Relaxed surfaces of GeS (P213)

Miller indices refer to the conventional cell with roughly a = 5.7 Å. A slab's termination, or an adsorbate's site, needn't be the most stable one. Unless it was free, the lattice is the bulk crystal's, which may come from another functional.

A (210) slab (20 Ge and 20 S atoms), relaxed in r2SCAN+rVV10:
40
Lattice="5.639 0 0 0 12.6092 0 0 0 26.4462" pbc="T T F"
Ge 5.268 11.353 7.274
S 2.888 11.53 7.357
S 5.086 9.027 8.213
Ge 0.221 2.462 8.4
S 2.58 2.621 8.464
Ge 2.779 9.362 8.457
S 0.092 0.075 9.254
Ge 2.601 0.159 9.432
Ge 5.469 6.734 9.365
S 3.169 6.192 9.752
Ge 2.996 3.78 10.529
S 5.429 3.436 10.593
S 2.642 10.342 10.799
Ge 0.194 10.04 10.903
S 0.317 7.628 11.536
Ge 2.761 7.382 11.83
Ge 0.053 1.441 12.019
S 3.307 1.123 12.322
Ge 3.101 11.4 13.058
S 5.439 10.993 13.16
S 2.619 5.399 13.287
Ge 0.281 4.992 13.388
S 0.488 2.66 14.125
Ge 2.873 2.342 14.427
Ge 5.581 9.01 14.616
S 3.136 8.764 14.91
Ge 3.014 6.352 15.543
S 5.462 6.049 15.647
Ge 0.176 0.003 15.917
S 2.61 0.347 15.853
S 0.349 10.2 16.694
Ge 5.42 3.624 17.014
Ge 2.65 9.658 17.081
S 2.912 3.708 17.192
S 5.4 1.161 17.982
Ge 3.041 1.321 18.047
Ge 5.598 7.03 17.989
S 2.266 7.365 18.233
S 0.069 4.861 19.089
Ge 2.448 5.039 19.172

A (100) slab (12 Ge and 12 S atoms), relaxed in r2SCAN+rVV10 with the first 8 atoms held:
24
Lattice="5.639 0 0 0 5.639 0 0 0 28.7938" pbc="T T F"
S 0.398 5.241 12.589
Ge 5.569 2.89 12.917
Ge 2.749 5.569 13.058
S 3.218 3.218 13.385
S 2.421 0.398 15.408
Ge 2.89 2.749 15.736
Ge 0.07 0.07 15.877
S 5.241 2.421 16.205
S 5.611 4.85 7.361
Ge 2.345 5.123 7.411
Ge 5.267 2.635 7.706
S 2.852 2.754 7.743
S 2.432 5.614 9.821
Ge 2.753 2.389 10.105
Ge 0.035 5.534 10.173
S 5.279 2.417 10.384
S 0.36 5.237 18.41
Ge 5.604 2.714 18.621
Ge 2.886 5.208 18.689
S 3.207 2.794 18.972
Ge 0.372 5.454 21.088
S 2.787 5.574 21.05
S 0.028 2.03 21.433
Ge 3.294 2.304 21.383

A (301) slab (24 Ge and 24 S atoms), relaxed in r2SCAN+rVV10 with the first 18 atoms held:
48
Lattice="5.639 0 0 0 17.8321 0 0 0 24.2112" pbc="T T F"
S 5.241 5.738 10.128
S 2.421 9.42 10.516
Ge 5.569 0.089 10.724
Ge 0.07 8.961 10.857
S 0.398 2.423 11.156
S 3.218 0.252 11.272
Ge 2.89 11.546 11.571
Ge 2.749 2.586 11.704
S 5.241 11.087 11.912
S 2.421 14.769 12.3
Ge 5.569 5.439 12.507
Ge 0.07 14.31 12.641
S 0.398 7.773 12.939
S 3.218 5.601 13.055
Ge 2.89 16.896 13.354
Ge 2.749 7.935 13.488
S 5.241 16.437 13.695
S 2.421 2.287 14.083
S 2.493 16.427 7.324
Ge 0.203 15.995 7.372
Ge 5.231 6.956 7.615
S 2.891 7.213 7.716
S 0.028 9.177 7.892
Ge 2.367 9.525 8.036
S 5.25 0.316 8.327
Ge 2.892 0.57 8.422
S 2.487 3.96 8.721
Ge 0.218 3.6 8.997
Ge 5.577 12.345 9.405
S 3.275 12.634 9.366
S 0.434 14.702 9.534
Ge 2.733 5.96 9.826
Ge 2.804 14.976 9.829
Ge 5.552 2.064 14.385
Ge 5.623 10.881 14.382
S 3.253 11.155 14.677
S 0.456 13.222 14.845
Ge 2.757 13.512 14.806
Ge 3.038 4.425 15.214
S 5.307 4.064 15.491
Ge 0.073 7.454 15.789
S 2.43 7.708 15.884
Ge 5.186 16.331 16.175
S 2.848 16.68 16.319
S 0.072 0.811 16.495
Ge 2.412 1.068 16.596
Ge 3.022 9.862 16.84
S 5.313 9.43 16.887

A (310) slab (24 Ge and 24 S atoms), relaxed in r2SCAN+rVV10 with the first 16 atoms held:
48
Lattice="5.639 0 0 0 17.8321 0 0 0 23.6185" pbc="T T F"
Ge 5.569 5.439 10.516
Ge 0.07 14.221 10.561
S 2.421 14.769 10.724
S 0.398 11.843 10.86
S 3.218 5.098 10.975
S 5.241 2.171 11.112
Ge 2.89 2.719 11.274
Ge 2.749 11.502 11.319
Ge 5.569 0.089 12.3
Ge 0.07 8.871 12.344
S 2.421 9.42 12.507
S 0.398 6.493 12.643
S 3.218 17.58 12.759
S 5.241 14.654 12.895
Ge 2.749 6.152 13.102
Ge 2.89 15.202 13.058
Ge 0.449 7.056 7.143
Ge 5.156 15.964 7.147
S 2.777 16.13 7.376
S 0.555 4.715 7.548
S 2.837 7.212 7.459
S 4.874 13.52 7.817
Ge 2.781 4.749 7.958
Ge 2.619 13.88 8.23
Ge 5.468 11.149 8.637
Ge 0.045 1.757 8.776
S 2.381 2.046 8.977
S 3.235 10.507 9.145
S 5.634 17.026 9.233
S 5.57 7.635 9.463
Ge 3.193 8.055 9.63
Ge 2.418 17.124 9.575
Ge 0.374 3.536 13.988
Ge 5.237 12.299 14.044
S 2.751 3.956 14.155
S 2.814 12.396 14.386
S 0.415 1.084 14.474
S 5.2 9.545 14.642
Ge 2.865 9.834 14.843
Ge 2.649 0.442 14.981
Ge 5.439 15.543 15.389
Ge 5.6 6.842 15.66
S 2.055 15.902 15.802
S 3.375 6.876 16.07
S 0.018 4.379 16.16
S 5.597 13.293 16.243
Ge 3.268 4.534 16.475
Ge 2.336 13.459 16.471

A (311) slab (28 Ge and 28 S atoms), relaxed in r2SCAN+rVV10 with the first 21 atoms held:
56
Lattice="7.9747 0 0 3.9874 13.2246 0 0 0 25.9877" pbc="T T F"
Ge 5.981 1.924 10.622
Ge 3.987 8.356 10.707
S 2.557 6.443 11.09
S 7.412 13.055 11.09
S 5.981 7.291 11.57
S 3.987 12.885 12.051
Ge 3.888 4.779 12.237
Ge 10.068 11.391 12.237
Ge 5.981 11.541 12.322
Ge 7.975 4.749 12.407
S 6.544 2.836 12.791
S 3.424 9.448 12.791
S 1.994 3.685 13.271
S 7.975 9.278 13.751
Ge 7.875 1.172 13.937
Ge 6.081 7.785 13.937
Ge 9.968 7.935 14.022
Ge 3.987 1.142 14.107
S 7.412 5.841 14.491
S 6.544 12.454 14.491
S 5.981 0.078 14.971
S 4.181 11.085 6.865
Ge 5.575 9.214 7.304
Ge 7.883 2.386 7.391
Ge 10.168 9.921 7.464
S 6.388 0.672 7.837
S 3.423 7.934 7.776
S 1.823 1.213 8.227
S 8.062 7.012 8.596
Ge 2.267 5.934 8.76
Ge 4.067 12.599 8.831
Ge 7.904 11.95 8.988
Ge 6.26 5.621 9.213
S 6.303 10.027 9.454
S 7.464 3.669 9.575
S 9.865 10.815 9.816
S 3.99 3.28 10.298
Ge 2.064 1.794 10.526
Ge 7.848 8.539 10.52
S 3.994 5.716 15.38
Ge 2.152 4.08 15.608
Ge 5.8 4.165 15.637
Ge 4.145 10.592 15.686
Ge 7.772 10.685 15.74
S 3.584 2.279 16.14
S 10.439 8.781 16.247
S 5.957 9.61 16.731
S 8.158 2.109 17.043
Ge 7.713 6.76 17.049
Ge 1.723 0.303 17.303
Ge 6.201 0.569 17.298
Ge 3.651 7.038 17.346
S 3.832 12.085 17.598
S 6.295 4.983 17.897
S 9.547 5.764 18.113
Ge 8.149 3.842 18.814

A (310) slab (24 Ge and 24 S atoms), relaxed in r2SCAN+rVV10 with the first 24 atoms held:
48
Lattice="5.639 0 0 0 17.8321 0 0 0 25.4017" pbc="T T F"
Ge 5.569 5.439 10.516
Ge 0.07 14.221 10.561
S 2.421 14.769 10.724
S 0.398 11.843 10.86
S 3.218 5.098 10.975
S 5.241 2.171 11.112
Ge 2.89 2.719 11.274
Ge 2.749 11.502 11.319
Ge 5.569 0.089 12.3
Ge 0.07 8.871 12.344
S 2.421 9.42 12.507
S 0.398 6.493 12.643
S 3.218 17.58 12.759
S 5.241 14.654 12.895
Ge 2.749 6.152 13.102
Ge 2.89 15.202 13.058
Ge 0.07 3.522 14.127
Ge 5.569 12.572 14.083
S 2.421 4.07 14.29
S 0.398 1.143 14.426
S 3.218 12.231 14.542
S 5.241 9.304 14.678
Ge 2.89 9.852 14.841
Ge 2.749 0.802 14.885
Ge 5.173 15.993 7.15
S 2.819 16.263 7.382
S 4.767 13.547 7.805
Ge 2.546 14.028 8.253
Ge 5.473 11.233 8.61
Ge 0.065 1.763 8.795
S 2.397 2.037 8.986
S 3.231 10.536 9.14
S 0.026 17.085 9.226
S 5.241 7.627 9.45
Ge 2.469 17.289 9.579
Ge 3.111 8.185 9.795
Ge 0.291 15.889 15.607
Ge 5.289 6.784 15.823
S 2.421 16.447 15.952
S 2.845 6.988 16.176
S 0.412 13.537 16.262
S 5.216 4.205 16.416
Ge 2.885 4.478 16.607
Ge 2.653 12.84 16.792
Ge 5.365 10.046 17.148
S 1.947 10.526 17.596
S 5.638 7.81 18.019
Ge 2.354 8.081 18.251
